Relaxed point defects in Mo3Co3N (Fd-3m)

Each is one defect in a periodic cell, named by the atoms that it adds and removes. Nearby atoms may have rearranged, and its site needn't be the most stable one. Unless it was free, the lattice is the bulk crystal's, which may come from another functional.

One N vacancy (Co48Mo48N15, net moment 20.4 μB), relaxed in PBEsol:
111
Lattice="0 10.8621 0 -10.8621 0 0 0 0 10.8621" pbc="T T T"
N -5.431 0 0
Co 0 0 0
Co -8.143 2.719 0.002
N -2.722 2.722 0
Co -5.431 5.431 0
N 0 5.431 0
N -8.14 8.14 0
Co -8.604 0.46 0.46
Co -10.402 2.258 0.46
Co -3.172 5.885 0.451
Co -4.978 7.69 0.451
Mo -1.358 4.073 0.861
Mo -6.789 9.504 0.861
Mo -6.294 1.358 1.358
Mo -1.859 1.358 1.358
Mo -4.07 3.578 1.372
Mo -9.504 4.568 1.358
Mo -7.284 6.792 1.372
Mo -0.861 6.789 1.358
Mo -9.504 9.003 1.358
Mo -4.073 10.001 1.358
Mo -6.779 4.083 1.884
Mo -1.358 9.504 1.859
Co -10.402 0.46 2.258
Co -8.598 2.264 2.264
Co -4.972 5.89 2.274
Co -3.176 7.686 2.256
Co -8.143 0.002 2.719
N -2.722 0 2.722
Co -10.86 2.719 2.719
N -5.437 2.715 2.715
N -8.147 5.425 2.715
Co -2.705 5.431 2.705
N 0 8.14 2.722
Co -5.431 8.157 2.705
Co -2.256 3.176 3.176
Co -0.451 4.978 3.172
Co -7.686 8.606 3.176
Co -5.885 10.411 3.172
Mo -4.07 1.372 3.578
Mo -9.49 6.792 3.578
Mo -1.358 0.861 4.073
Mo -6.779 1.884 4.083
Mo -8.978 4.083 4.083
Mo -4.555 4.1 4.1
Mo -6.762 6.307 4.1
Mo -1.372 7.284 4.07
Mo -10.001 9.504 4.073
Mo -3.578 9.49 4.07
Mo -9.504 1.358 4.568
Mo -4.1 6.762 4.555
Co -0.451 3.172 4.978
Co -2.274 4.972 4.972
Co -5.89 8.588 4.972
Co -7.69 10.411 4.978
Co -5.431 0 5.431
N 0 0 5.431
N -8.147 2.715 5.425
Co -2.705 2.705 5.431
Co 0 5.431 5.431
N -2.715 8.147 5.437
Co -8.157 8.157 5.431
Co -3.172 0.451 5.885
Co -4.972 2.274 5.89
Co -8.588 5.89 5.89
Co -10.411 7.69 5.885
Mo -6.762 4.1 6.307
Mo -1.358 9.504 6.294
Mo -7.284 1.372 6.792
Mo -0.861 1.358 6.789
Mo -9.49 3.578 6.792
Mo -4.1 4.555 6.762
Mo -6.307 6.762 6.762
Mo -1.884 6.779 6.779
Mo -4.083 8.978 6.779
Mo -9.504 10.001 6.789
Mo -1.372 4.07 7.284
Mo -6.792 9.49 7.284
Co -4.978 0.451 7.69
Co -3.176 2.256 7.686
Co -10.411 5.885 7.69
Co -8.606 7.686 7.686
N -8.14 0 8.14
N 0 2.722 8.14
N -2.715 5.437 8.147
N -5.425 8.147 8.147
Co -0.002 8.143 8.143
Co -2.719 10.86 8.143
Co -5.431 2.705 8.157
Co -8.157 5.431 8.157
Co -7.686 3.176 8.606
Co -5.89 4.972 8.588
Co -2.264 8.598 8.598
Co -0.46 10.402 8.604
Mo -9.504 1.358 9.003
Mo -4.083 6.779 8.978
Mo -6.789 0.861 9.504
Mo -1.358 1.859 9.504
Mo -10.001 4.073 9.504
Mo -3.578 4.07 9.49
Mo -1.358 6.294 9.504
Mo -6.792 7.284 9.49
Mo -9.003 9.504 9.504
Mo -4.568 9.504 9.504
Mo -4.073 1.358 10.001
Mo -9.504 6.789 10.001
Co -5.885 3.172 10.411
Co -7.69 4.978 10.411
Co -0.46 8.604 10.402
Co -2.258 10.402 10.402
Co -2.719 8.143 10.86
